Relaxed point defects in CdAgGaTe3 (I-42d)

Each is one defect in a periodic cell, named by the atoms that it adds and removes. Nearby atoms may have rearranged, and its site needn't be the most stable one. Unless it was free, the lattice is the bulk crystal's, which may come from another functional.

Ag in place of one Te atom (Ag17Cd16Ga16Te47, charge +1), relaxed in r2SCAN+rVV10:
96
Lattice="0 12.7714 0 12.7714 6.3857 0 3.1929 -3.1929 -18.5855" pbc="T T T"
Cd 12.81 6.38 -18.568
Cd 9.569 9.566 -18.568
Cd 3.228 3.109 -18.532
Te 11.227 1.673 -16.918
Te 14.342 4.645 -16.89
Te 7.906 4.682 -16.906
Te 4.876 8.071 -16.908
Te 11.256 8.07 -16.909
Te 7.903 11.069 -16.859
Te 14.312 11.06 -16.934
Te 4.906 1.592 -16.843
Ag 3.05 0.081 -15.53
Ag 3.211 6.364 -15.537
Ag 9.576 6.384 -15.507
Ag 9.555 12.784 -15.455
Ga 6.397 3.183 -15.354
Ga 12.736 3.184 -15.394
Ga 12.774 9.591 -15.394
Ga 6.312 9.622 -15.331
Te 7.902 8.009 -13.971
Ag 4.777 11.178 -13.951
Te 14.294 14.335 -14.007
Te 7.892 1.578 -13.887
Te 4.852 4.796 -13.942
Te 11.222 4.791 -13.937
Te 14.296 8.021 -13.88
Te 11.249 11.179 -13.938
Ga 6.3 -0.066 -12.551
Ga 6.397 6.399 -12.521
Ga 12.742 6.398 -12.489
Ga 12.786 12.76 -12.483
Ag 3.216 3.229 -12.35
Ag 9.579 3.195 -12.361
Ag 3.06 9.499 -12.355
Ag 9.571 9.576 -12.402
Te 4.858 1.498 -10.98
Te 7.905 4.902 -10.971
Te 14.348 4.935 -10.998
Te 11.231 7.897 -10.957
Te 4.898 7.978 -11.03
Te 7.894 11.273 -11.005
Te 11.268 14.283 -10.969
Te 14.316 11.287 -10.942
Cd 3.216 0.039 -9.263
Cd 6.393 3.202 -9.299
Cd 9.579 6.384 -9.277
Cd 3.225 6.463 -9.334
Cd 6.416 9.616 -9.273
Cd 12.769 9.587 -9.288
Cd 9.569 12.787 -9.319
Cd 12.82 15.975 -9.318
Te 4.684 4.74 -7.664
Te 1.671 1.665 -7.613
Te 11.108 4.709 -7.642
Te 8.065 8.045 -7.616
Te 1.693 8.052 -7.62
Te 4.694 11.111 -7.615
Te 11.061 11.113 -7.64
Te 8.073 14.439 -7.632
Ag 6.37 6.374 -6.191
Ag 12.772 6.366 -6.173
Ag 6.389 12.775 -6.191
Ag 12.756 12.772 -6.207
Ga 3.187 3.215 -6.114
Ga 3.196 9.577 -6.087
Ga 9.574 9.579 -6.098
Ga 9.59 15.963 -6.106
Te 4.791 1.683 -4.668
Te 1.585 4.732 -4.658
Te 7.986 4.722 -4.656
Te 11.179 8.05 -4.651
Te 4.798 8.047 -4.638
Te 1.592 11.088 -4.624
Te 7.983 11.113 -4.643
Te 11.173 14.424 -4.643
Ga 6.385 3.198 -3.201
Ga 6.396 9.581 -3.187
Ga 12.773 9.58 -3.198
Ga 12.771 15.937 -3.172
Ag 3.178 6.391 -3.112
Ag 9.569 6.395 -3.113
Ag 3.198 12.788 -3.128
Ag 9.563 12.782 -3.091
Te 1.513 1.668 -1.675
Te 4.872 4.732 -1.683
Te 4.876 11.12 -1.677
Te 11.27 11.113 -1.671
Te 7.87 14.438 -1.654
Te 11.253 17.491 -1.68
Te 1.496 8.016 -1.629
Te 7.907 8.057 -1.649
Cd 3.246 3.153 -0.013
Cd 6.385 6.383 -0.01
Cd 3.218 9.561 -0.02
Cd 0.036 12.731 -0.03
Cd 9.583 15.958 -0.004

Ag in place of one Te atom (Ag17Cd16Ga16Te47, charge -1), relaxed in r2SCAN+rVV10:
96
Lattice="0 12.7714 0 12.7714 6.3857 0 3.1929 -3.1929 -18.5855" pbc="T T T"
Cd 9.611 3.136 -18.578
Cd 6.501 -0.108 -18.521
Cd 3.239 3.1 -18.515
Cd 12.843 6.342 -18.531
Cd 9.527 9.62 -18.494
Te 4.877 7.845 -17.108
Te 4.95 1.616 -16.86
Te 11.238 1.625 -16.882
Te 14.4 4.634 -16.867
Te 7.948 4.661 -16.942
Te 11.261 8.046 -16.92
Te 14.295 11.033 -16.93
Te 7.795 10.934 -16.77
Ag 3.107 0.121 -15.512
Ag 3.217 6.33 -15.541
Ag 9.582 6.367 -15.495
Ag 9.438 12.763 -15.47
Ga 12.773 3.166 -15.39
Ga 12.744 9.58 -15.381
Ga 6.461 3.189 -15.343
Ga 5.933 9.453 -15.269
Te 7.876 7.959 -14.027
Te 14.31 14.308 -13.996
Te 4.883 4.793 -13.941
Te 11.272 4.793 -13.946
Te 14.314 8.051 -13.879
Ag 4.795 11.185 -13.947
Te 11.201 11.179 -13.941
Te 7.878 1.611 -13.842
Ga 5.926 0.126 -12.592
Ga 6.454 6.387 -12.523
Ga 12.778 6.408 -12.495
Ga 12.747 12.771 -12.498
Ag 9.584 3.223 -12.395
Ag 3.12 9.473 -12.377
Ag 9.45 9.585 -12.414
Ag 3.23 3.257 -12.333
Te 7.79 11.398 -11.114
Te 14.391 4.939 -11.011
Te 11.231 7.941 -11.005
Te 4.938 7.961 -11.011
Te 14.296 11.319 -10.95
Te 11.255 14.301 -10.962
Te 7.94 4.908 -10.934
Te 4.871 1.739 -10.754
Cd 3.228 6.479 -9.354
Cd 6.49 9.685 -9.351
Cd 9.507 12.734 -9.396
Cd 12.832 16.001 -9.351
Cd 3.233 0.085 -9.273
Cd 9.612 6.431 -9.302
Cd 12.776 9.594 -9.305
Cd 6.439 3.348 -9.13
Te 11.108 4.722 -7.653
Te 11.065 11.137 -7.665
Te 1.648 1.669 -7.594
Te 4.65 4.84 -7.56
Te 1.698 8.078 -7.627
Te 8.083 8.082 -7.635
Te 4.707 11.11 -7.644
Te 8.109 14.429 -7.621
Ag 6.422 6.442 -6.155
Ag 12.761 6.357 -6.158
Ag 6.392 12.77 -6.204
Ag 12.777 12.773 -6.225
Ga 3.181 3.207 -6.109
Ga 3.217 9.595 -6.099
Ga 9.602 9.597 -6.114
Ga 9.609 15.957 -6.112
Te 4.793 1.673 -4.67
Te 1.573 4.713 -4.657
Te 7.987 4.705 -4.661
Te 8.003 11.116 -4.652
Te 11.189 14.423 -4.654
Te 4.811 8.079 -4.615
Te 11.174 8.053 -4.645
Te 1.605 11.094 -4.623
Ga 6.397 3.176 -3.194
Ga 6.423 9.604 -3.172
Ga 12.782 9.563 -3.179
Ga 12.778 15.933 -3.184
Ag 3.227 6.337 -3.143
Ag 9.55 6.399 -3.118
Ag 3.2 12.789 -3.101
Ag 9.595 12.768 -3.093
Te 4.883 4.69 -1.667
Te 1.478 7.935 -1.714
Te 4.916 11.135 -1.676
Te 11.274 11.09 -1.655
Te 7.877 14.401 -1.658
Te 11.241 17.48 -1.708
Te 1.517 1.668 -1.644
Te 7.911 8.051 -1.632
Cd 3.265 9.441 -0.149
Cd 0.049 12.68 -0.022
Cd 9.588 15.942 -0.007

Ag in place of one Te atom (Ag17Cd16Ga16Te47, charge -3), relaxed in r2SCAN+rVV10:
96
Lattice="0 12.7714 0 12.7714 6.3857 0 3.1929 -3.1929 -18.5855" pbc="T T T"
Cd 9.476 3.201 -18.556
Cd 9.485 9.715 -18.57
Cd 12.927 12.649 -18.557
Cd 15.93 3.247 -18.547
Cd 5.544 0.22 -18.064
Ag 6.125 2.971 -18.135
Cd 3.378 2.056 -17.821
Te 11.256 1.59 -16.996
Te 4.859 8.055 -16.955
Te 11.268 8.183 -16.999
Te 14.567 10.84 -17.046
Te 7.703 11.241 -17.026
Te 7.954 4.723 -16.788
Te 14.351 4.793 -16.809
Ag 3.682 0.312 -15.745
Ga 5.483 2.503 -15.555
Ga 12.741 3.168 -15.499
Ag 3.201 6.308 -15.511
Ag 9.673 6.503 -15.522
Ga 6.373 9.605 -15.461
Ga 12.896 9.596 -15.461
Ag 9.502 12.741 -15.501
Te 7.794 1.605 -14.067
Te 4.903 4.805 -13.956
Te 11.236 4.784 -13.988
Te 14.37 7.894 -14.042
Te 7.894 8.029 -13.976
Te 4.846 11.234 -13.993
Te 11.294 11.172 -14.034
Te 14.296 14.348 -14.029
Ga 6.467 0.005 -12.53
Ag 3.182 3.217 -12.493
Ag 9.478 3.184 -12.525
Ga 6.308 6.429 -12.531
Ga 12.784 6.394 -12.538
Ag 3.151 9.608 -12.497
Ag 9.615 9.606 -12.471
Ga 12.78 12.78 -12.546
Te 4.859 1.494 -11.003
Te 7.895 4.915 -11.004
Te 14.31 4.882 -10.966
Te 11.233 7.909 -10.976
Te 4.828 7.988 -10.966
Te 7.937 11.243 -10.966
Te 14.287 11.261 -10.992
Te 11.222 14.308 -11.046
Cd 3.229 -0.006 -9.295
Cd 6.378 3.201 -9.347
Cd 3.191 6.411 -9.342
Cd 9.557 6.391 -9.319
Cd 6.377 9.605 -9.279
Cd 12.762 9.587 -9.302
Cd 9.603 12.791 -9.331
Cd 12.779 15.94 -9.33
Te 4.703 4.748 -7.651
Te 11.111 4.733 -7.662
Te 1.714 1.69 -7.627
Te 1.691 8.046 -7.611
Te 8.061 8.053 -7.61
Te 4.713 11.112 -7.562
Te 11.097 11.135 -7.612
Te 8.091 14.454 -7.649
Ag 12.804 6.38 -6.204
Ag 6.433 12.796 -6.152
Ga 3.206 3.235 -6.076
Ag 6.331 6.428 -6.145
Ga 9.587 9.582 -6.102
Ag 12.805 12.76 -6.114
Ga 9.611 15.983 -6.109
Ga 3.204 9.557 -6.048
Te 8.009 4.747 -4.682
Te 11.204 8.063 -4.665
Te 4.836 1.722 -4.644
Te 1.65 4.751 -4.558
Te 1.617 11.117 -4.624
Te 8.01 11.098 -4.609
Te 11.203 14.479 -4.625
Te 4.74 8.016 -4.518
Ga 6.394 3.305 -3.13
Ag 9.592 6.404 -3.121
Ga 6.404 9.572 -3.139
Ga 12.77 9.579 -3.144
Ag 3.231 12.821 -3.117
Ag 9.623 12.785 -3.073
Ga 12.855 15.947 -3.095
Ag 3.166 6.406 -2.755
Te 1.525 1.664 -1.662
Te 4.883 11.131 -1.665
Te 7.917 14.448 -1.671
Te 11.268 17.519 -1.66
Te 7.902 8.016 -1.64
Te 11.358 11.179 -1.623
Te 4.774 4.533 -1.475
Te 1.295 7.945 -1.406
Cd 3.268 9.478 -0.001
Cd 9.63 9.586 -0.026

Ag in place of one Te atom (Ag17Cd16Ga16Te47, charge -2, atomic moments summing to 0.6 μB), relaxed in r2SCAN+rVV10:
96
Lattice="0 12.7714 0 12.7714 6.3857 0 3.1929 -3.1929 -18.5855" pbc="T T T"
Cd 15.913 3.229 -18.561
Cd 9.475 9.693 -18.578
Cd 9.488 3.191 -18.53
Cd 6.436 6.265 -18.541
Cd 12.912 12.645 -18.538
Cd 5.604 0.199 -18.203
Ag 6.182 2.929 -18.147
Cd 3.468 2.213 -18.031
Te 11.294 1.631 -16.974
Te 4.852 8.063 -16.953
Te 11.229 8.153 -16.983
Te 14.538 10.83 -17.035
Te 7.716 11.251 -17.036
Te 14.404 4.839 -16.816
Te 7.873 4.628 -16.728
Ag 3.759 0.497 -15.806
Ga 12.792 3.209 -15.478
Ag 3.168 6.319 -15.534
Ag 9.632 6.483 -15.478
Ga 6.362 9.632 -15.471
Ga 12.854 9.59 -15.456
Ag 9.516 12.768 -15.522
Ga 5.562 2.574 -15.386
Te 14.379 7.929 -14.056
Te 4.842 11.313 -14.057
Te 7.849 1.603 -14.002
Te 11.248 4.788 -13.984
Te 7.875 8.04 -13.986
Te 11.283 11.188 -14.035
Te 14.314 14.367 -14.013
Te 4.857 4.856 -13.914
Ga 12.813 6.392 -12.553
Ag 3.177 3.212 -12.456
Ag 9.512 3.209 -12.474
Ga 6.318 6.454 -12.503
Ag 9.613 9.597 -12.481
Ag 3.2 9.663 -12.536
Ga 6.468 12.77 -12.511
Ga 12.78 12.79 -12.544
Te 4.866 1.496 -10.996
Te 7.895 4.931 -10.996
Te 14.322 4.886 -10.981
Te 11.263 7.91 -11.012
Te 4.825 8.018 -10.977
Te 7.933 11.222 -10.967
Te 14.281 11.271 -10.984
Te 11.229 14.304 -11.027
Cd 3.22 0.006 -9.292
Cd 6.383 3.207 -9.338
Cd 3.195 6.426 -9.35
Cd 9.589 6.4 -9.331
Cd 6.374 9.607 -9.253
Cd 12.764 9.584 -9.296
Cd 9.596 12.778 -9.334
Cd 12.783 15.951 -9.331
Te 4.693 4.747 -7.655
Te 11.107 4.729 -7.653
Te 8.087 14.445 -7.651
Te 1.696 1.677 -7.611
Te 1.686 8.046 -7.617
Te 8.065 8.037 -7.617
Te 4.696 11.116 -7.558
Te 11.085 11.124 -7.612
Ag 6.335 6.415 -6.152
Ag 12.806 6.353 -6.175
Ag 6.428 12.79 -6.159
Ga 3.198 3.231 -6.082
Ga 9.574 9.572 -6.102
Ag 12.807 12.745 -6.137
Ga 9.6 15.973 -6.109
Ga 3.194 9.55 -6.048
Te 7.988 4.727 -4.668
Te 11.181 8.041 -4.665
Te 4.819 1.701 -4.644
Te 1.64 4.742 -4.56
Te 1.606 11.082 -4.593
Te 7.992 11.085 -4.609
Te 11.194 14.454 -4.638
Te 4.741 8.006 -4.534
Ga 12.755 9.561 -3.173
Ga 6.397 3.247 -3.138
Ag 9.568 6.391 -3.11
Ga 6.389 9.559 -3.137
Ag 3.251 12.774 -3.111
Ag 9.61 12.776 -3.092
Ga 12.815 15.916 -3.09
Ag 3.174 6.399 -2.788
Te 1.504 1.628 -1.697
Te 7.919 14.429 -1.66
Te 11.245 17.496 -1.657
Te 7.881 8.005 -1.626
Te 4.865 11.085 -1.63
Te 11.312 11.132 -1.641
Te 4.8 4.545 -1.495
Te 1.311 7.92 -1.406
Cd 9.6 9.565 -0.004

Ag in place of one Ga atom (Ag17Cd16Ga15Te48, charge -2), relaxed in r2SCAN+rVV10:
96
Lattice="0 12.7714 0 12.7714 6.3857 0 3.1929 -3.1929 -18.5855" pbc="T T T"
Cd 6.381 -0.001 -18.564
Cd 12.822 6.394 -18.558
Cd 12.725 12.751 -18.556
Te 4.845 1.709 -16.92
Te 11.221 1.696 -16.893
Te 7.915 4.699 -16.941
Te 14.324 4.685 -16.889
Te 4.861 8.077 -16.936
Te 11.244 8.079 -16.928
Te 7.916 11.062 -16.918
Te 14.306 11.074 -16.919
Ag 3.224 -0.006 -15.477
Ag 3.181 6.407 -15.5
Ag 9.58 6.381 -15.503
Ag 9.564 12.757 -15.486
Ga 6.382 3.212 -15.407
Ga 12.771 3.19 -15.382
Ga 6.38 9.571 -15.391
Ga 12.775 9.57 -15.4
Te 7.903 1.602 -13.97
Te 4.871 4.824 -13.962
Te 14.292 7.96 -13.959
Te 11.253 11.173 -13.964
Te 11.247 4.8 -13.942
Te 7.911 7.967 -13.95
Te 4.866 11.168 -13.922
Te 14.303 14.371 -13.927
Ga 6.396 0.014 -12.483
Ag 3.199 3.202 -12.472
Ga 6.375 6.404 -12.455
Ga 12.784 6.374 -12.462
Ga 12.768 12.76 -12.484
Ag 9.546 3.217 -12.429
Ag 3.192 9.581 -12.358
Ag 9.605 9.554 -12.431
Te 4.862 1.548 -11.009
Te 7.91 4.882 -10.955
Te 11.241 7.885 -10.958
Te 14.294 11.222 -11.008
Te 7.955 11.268 -11.02
Te 11.202 14.273 -11.023
Te 14.301 4.893 -10.935
Te 4.853 7.881 -10.929
Cd 3.291 -0.016 -9.286
Cd 6.374 3.191 -9.269
Cd 3.095 6.395 -9.281
Cd 9.577 6.383 -9.262
Cd 12.778 9.576 -9.274
Cd 6.365 9.672 -9.299
Cd 9.58 12.768 -9.3
Cd 12.784 15.875 -9.303
Te 1.625 8.011 -7.658
Te 4.755 11.148 -7.653
Te 1.705 1.65 -7.64
Te 4.685 4.735 -7.632
Te 11.12 4.72 -7.644
Te 8.039 8.053 -7.648
Te 11.047 11.08 -7.626
Te 8.117 14.462 -7.629
Ag 6.411 6.36 -6.169
Ag 12.751 6.417 -6.171
Ag 12.752 12.75 -6.244
Ag 6.401 12.802 -6.248
Ga 3.19 3.192 -6.107
Ga 9.515 9.579 -6.098
Ga 9.644 15.961 -6.095
Ag 3.188 9.577 -6.018
Te 1.593 4.733 -4.651
Te 8.009 4.691 -4.654
Te 11.147 8.077 -4.655
Te 4.792 1.653 -4.65
Te 4.876 7.961 -4.583
Te 7.939 11.102 -4.641
Te 1.507 11.195 -4.583
Te 11.216 14.436 -4.631
Ga 6.39 3.179 -3.205
Ga 6.394 9.477 -3.196
Ga 12.766 9.591 -3.209
Ag 9.573 12.768 -3.152
Ga 12.767 16.063 -3.193
Ag 3.223 6.366 -3.09
Ag 9.581 6.379 -3.111
Ag 3.16 12.789 -3.092
Te 1.506 8.07 -1.707
Te 4.884 11.09 -1.711
Te 11.262 11.128 -1.678
Te 7.891 14.409 -1.674
Te 1.49 1.696 -1.647
Te 4.891 4.684 -1.643
Te 7.964 8.054 -1.618
Te 11.198 17.48 -1.611
Cd 0.02 6.418 -0.043
Cd 6.402 6.389 -0.03
Cd 12.756 6.379 -0.026
Cd 3.196 9.584 -0.047
Cd 6.36 12.738 -0.036

Ag in place of one Ga atom (Ag17Cd16Ga15Te48, charge -1, atomic moments summing to 0.7 μB), relaxed in r2SCAN+rVV10:
96
Lattice="0 12.7714 0 12.7714 6.3857 0 3.1929 -3.1929 -18.5855" pbc="T T T"
Cd 6.382 0.007 -18.578
Cd 12.816 6.394 -18.558
Cd 12.736 12.748 -18.558
Te 4.847 1.707 -16.924
Te 11.227 1.689 -16.896
Te 7.915 4.699 -16.935
Te 14.322 4.685 -16.896
Te 4.859 8.072 -16.932
Te 11.236 8.073 -16.929
Te 7.912 11.07 -16.926
Te 14.309 11.072 -16.92
Ag 3.218 -0.001 -15.478
Ag 3.18 6.404 -15.494
Ag 9.577 6.382 -15.493
Ag 9.564 12.757 -15.485
Ga 6.382 3.207 -15.402
Ga 12.772 3.188 -15.383
Ga 6.378 9.575 -15.393
Ga 12.773 9.563 -15.402
Te 7.903 1.597 -13.962
Te 4.867 4.816 -13.956
Te 14.292 7.961 -13.953
Te 11.252 11.173 -13.964
Te 11.249 4.799 -13.943
Te 7.91 7.974 -13.947
Te 4.862 11.171 -13.928
Te 14.301 14.369 -13.927
Ga 6.393 0.007 -12.482
Ag 3.201 3.195 -12.459
Ga 6.374 6.404 -12.46
Ga 12.782 6.373 -12.46
Ga 12.768 12.76 -12.483
Ag 9.55 3.216 -12.431
Ag 3.193 9.583 -12.365
Ag 9.601 9.564 -12.428
Te 4.856 1.531 -10.992
Te 7.913 4.884 -10.96
Te 11.236 7.888 -10.961
Te 14.297 11.227 -11
Te 7.946 11.263 -11.003
Te 11.204 14.276 -11.014
Te 14.3 4.885 -10.933
Te 4.847 7.882 -10.931
Cd 3.268 -0.022 -9.274
Cd 6.375 3.195 -9.281
Cd 3.102 6.396 -9.275
Cd 9.576 6.384 -9.267
Cd 6.362 9.649 -9.295
Cd 12.777 9.573 -9.284
Cd 9.583 12.768 -9.302
Cd 12.78 15.881 -9.296
Te 1.701 1.654 -7.633
Te 4.688 4.734 -7.632
Te 11.118 4.723 -7.636
Te 1.625 8.013 -7.639
Te 8.038 8.049 -7.638
Te 11.044 11.071 -7.63
Te 4.769 11.155 -7.627
Te 8.115 14.465 -7.634
Ag 12.748 12.738 -6.25
Ag 6.413 6.349 -6.171
Ag 12.746 6.425 -6.17
Ag 6.413 12.816 -6.24
Ga 3.193 3.193 -6.109
Ga 9.518 9.58 -6.096
Ga 9.635 15.964 -6.098
Ag 3.195 9.577 -6.006
Te 4.797 1.661 -4.65
Te 1.589 4.729 -4.656
Te 8.016 4.695 -4.65
Te 11.141 8.076 -4.654
Te 4.885 7.968 -4.602
Te 7.946 11.113 -4.643
Te 1.513 11.207 -4.597
Te 11.207 14.427 -4.65
Ga 6.396 3.185 -3.206
Ga 6.406 9.503 -3.198
Ga 12.761 9.587 -3.211
Ga 12.762 16.037 -3.219
Ag 3.211 6.369 -3.101
Ag 9.586 6.379 -3.102
Ag 3.176 12.799 -3.093
Ag 9.577 12.774 -3.143
Te 1.488 1.685 -1.659
Te 4.895 4.711 -1.664
Te 1.512 8.074 -1.715
Te 4.879 11.088 -1.711
Te 11.263 11.121 -1.68
Te 7.89 14.417 -1.674
Te 7.955 8.054 -1.629
Te 11.216 17.47 -1.631
Cd 0.018 6.411 -0.044
Cd 6.405 6.394 -0.017
Cd 12.755 6.371 -0.022
Cd 3.197 9.583 -0.033
Cd 6.361 12.744 -0.033

Cd in place of one Te atom (Ag16Cd17Ga16Te47, charge -2), relaxed in r2SCAN+rVV10:
96
Lattice="0 12.7714 0 12.7714 6.3857 0 3.1929 -3.1929 -18.5855" pbc="T T T"
Cd 9.604 3.146 -18.584
Cd 3.294 9.462 -18.573
Cd 9.592 9.608 -18.551
Cd 6.461 -0.063 -18.524
Cd 3.256 3.082 -18.479
Te 14.314 4.616 -16.988
Te 7.911 4.665 -16.977
Te 4.971 7.979 -16.979
Te 11.264 1.647 -16.918
Te 11.269 8.041 -16.929
Te 7.904 11.001 -16.872
Te 14.298 11.036 -16.918
Te 4.884 1.556 -16.781
Ag 3.27 6.347 -15.584
Ag 2.917 0.05 -15.495
Ag 9.616 6.299 -15.535
Ag 9.477 12.81 -15.52
Ga 6.452 3.18 -15.354
Ga 12.804 3.154 -15.393
Ga 12.7 9.61 -15.36
Ga 6.214 9.62 -15.134
Te 8.007 7.878 -13.972
Cd 4.436 11.149 -13.962
Te 14.305 14.261 -13.997
Te 7.978 1.68 -13.888
Te 4.89 4.793 -13.937
Te 11.312 4.784 -13.946
Te 14.282 8.09 -13.883
Te 11.127 11.19 -13.937
Ga 6.163 -0.052 -12.736
Ga 6.455 6.394 -12.518
Ga 12.79 6.416 -12.486
Ga 12.709 12.755 -12.516
Ag 9.595 3.296 -12.354
Ag 2.893 9.556 -12.358
Ag 9.478 9.567 -12.354
Ag 3.263 3.223 -12.309
Te 4.878 8.031 -11.107
Te 11.254 7.933 -10.967
Te 14.291 11.307 -10.965
Te 7.88 11.362 -11.018
Te 11.239 14.306 -10.96
Te 4.962 1.609 -10.892
Te 7.896 4.91 -10.884
Te 14.284 4.97 -10.868
Cd 3.249 6.495 -9.417
Cd 6.458 9.645 -9.361
Cd 3.289 0.119 -9.303
Cd 9.609 6.429 -9.297
Cd 12.808 9.585 -9.284
Cd 9.562 12.748 -9.325
Cd 12.759 15.983 -9.285
Cd 6.374 3.257 -9.171
Te 1.703 8.052 -7.654
Te 4.703 11.102 -7.651
Te 1.692 1.66 -7.585
Te 11.073 4.734 -7.606
Te 4.64 4.824 -7.6
Te 8.068 8.068 -7.628
Te 11.095 11.114 -7.624
Te 8.097 14.431 -7.605
Ag 6.406 6.407 -6.173
Ag 12.774 6.366 -6.161
Ag 6.38 12.76 -6.204
Ag 12.793 12.78 -6.212
Ga 3.19 3.222 -6.1
Ga 3.196 9.589 -6.121
Ga 9.585 9.588 -6.111
Ga 9.573 15.97 -6.087
Te 4.801 1.678 -4.666
Te 4.792 8.069 -4.652
Te 7.992 11.11 -4.652
Te 11.193 14.433 -4.665
Te 1.579 4.715 -4.643
Te 7.969 4.72 -4.633
Te 11.174 8.053 -4.646
Te 1.604 11.086 -4.625
Ga 6.392 3.18 -3.177
Ga 6.385 9.593 -3.198
Ga 12.78 9.561 -3.176
Ga 12.779 15.927 -3.177
Ag 3.217 6.368 -3.14
Ag 9.567 6.395 -3.108
Ag 3.199 12.792 -3.109
Ag 9.617 12.751 -3.12
Te 4.867 4.706 -1.672
Te 1.479 7.95 -1.681
Te 7.873 8.047 -1.68
Te 4.907 11.134 -1.683
Te 11.286 11.101 -1.654
Te 7.925 14.415 -1.689
Te 11.271 17.492 -1.696
Te 1.517 1.665 -1.648
Cd 3.203 9.524 -0.101
Cd 9.598 9.537 -0.012
Cd 9.617 15.945 -0.007

Cd in place of one Te atom (Ag16Cd17Ga16Te47, charge +1, atomic moments summing to 0.6 μB), relaxed in r2SCAN+rVV10:
96
Lattice="0 12.7714 0 12.7714 6.3857 0 3.1929 -3.1929 -18.5855" pbc="T T T"
Cd 12.816 6.365 -18.569
Cd 9.579 9.573 -18.567
Cd 3.226 3.091 -18.522
Te 4.845 7.921 -17.055
Te 11.221 1.654 -16.906
Te 14.358 4.625 -16.894
Te 7.917 4.668 -16.917
Te 11.257 8.052 -16.911
Te 7.875 11.018 -16.853
Te 14.301 11.041 -16.936
Te 4.929 1.583 -16.837
Ag 3.03 0.108 -15.559
Ag 3.203 6.335 -15.537
Ag 9.581 6.363 -15.508
Ga 6.234 9.445 -15.467
Ag 9.522 12.766 -15.455
Ga 12.74 3.174 -15.397
Ga 12.763 9.582 -15.394
Ga 6.417 3.189 -15.345
Te 7.897 7.984 -14.001
Te 14.294 14.322 -14.015
Te 7.902 1.597 -13.869
Te 4.857 4.793 -13.942
Te 11.244 4.791 -13.938
Te 14.304 8.033 -13.874
Cd 4.879 11.176 -13.943
Te 11.237 11.175 -13.939
Ga 6.411 6.391 -12.527
Ga 12.751 6.406 -12.49
Ga 12.771 12.764 -12.486
Ga 6.234 0.127 -12.414
Ag 9.587 3.218 -12.364
Ag 9.533 9.58 -12.414
Ag 3.206 3.254 -12.347
Ag 3.025 9.468 -12.325
Te 7.918 4.916 -10.959
Te 14.358 4.952 -10.99
Te 11.227 7.916 -10.974
Te 4.915 7.99 -11.035
Te 7.872 11.319 -11.024
Te 11.265 14.295 -10.969
Te 14.305 11.307 -10.94
Te 4.835 1.652 -10.828
Cd 9.593 6.405 -9.28
Cd 3.221 6.483 -9.343
Cd 6.435 9.645 -9.279
Cd 12.772 9.59 -9.291
Cd 9.57 12.78 -9.32
Cd 12.816 15.987 -9.316
Cd 3.217 0.047 -9.231
Cd 6.428 3.299 -9.193
Te 1.653 1.67 -7.595
Te 11.105 4.721 -7.64
Te 4.659 4.798 -7.614
Te 1.691 8.066 -7.62
Te 8.069 8.056 -7.621
Te 4.7 11.109 -7.606
Te 11.067 11.116 -7.639
Te 8.087 14.44 -7.619
Ag 6.388 6.404 -6.171
Ag 12.77 6.357 -6.158
Ag 6.395 12.778 -6.187
Ag 12.765 12.775 -6.212
Ga 3.178 3.217 -6.108
Ga 3.196 9.581 -6.081
Ga 9.579 9.582 -6.101
Ga 9.597 15.966 -6.102
Te 4.789 1.683 -4.673
Te 1.575 4.728 -4.656
Te 7.984 4.721 -4.658
Te 11.173 8.048 -4.65
Te 11.177 14.422 -4.651
Te 4.798 8.058 -4.627
Te 1.595 11.088 -4.614
Te 7.99 11.113 -4.646
Ga 6.387 3.193 -3.205
Ga 6.405 9.588 -3.189
Ga 12.769 9.575 -3.198
Ga 12.768 15.93 -3.178
Ag 3.195 6.367 -3.127
Ag 9.562 6.398 -3.116
Ag 3.204 12.79 -3.125
Ag 9.575 12.777 -3.099
Te 1.516 1.67 -1.679
Te 4.877 4.719 -1.68
Te 1.477 7.967 -1.668
Te 4.893 11.125 -1.686
Te 11.266 11.104 -1.669
Te 7.878 14.43 -1.666
Te 11.239 17.48 -1.696
Te 7.905 8.052 -1.648
Cd 3.255 9.477 -0.113
Cd 0.032 12.722 -0.062
Cd 3.263 3.128 -0.009
Cd 6.396 6.365 -0.01
Cd 9.582 15.951 -0.005
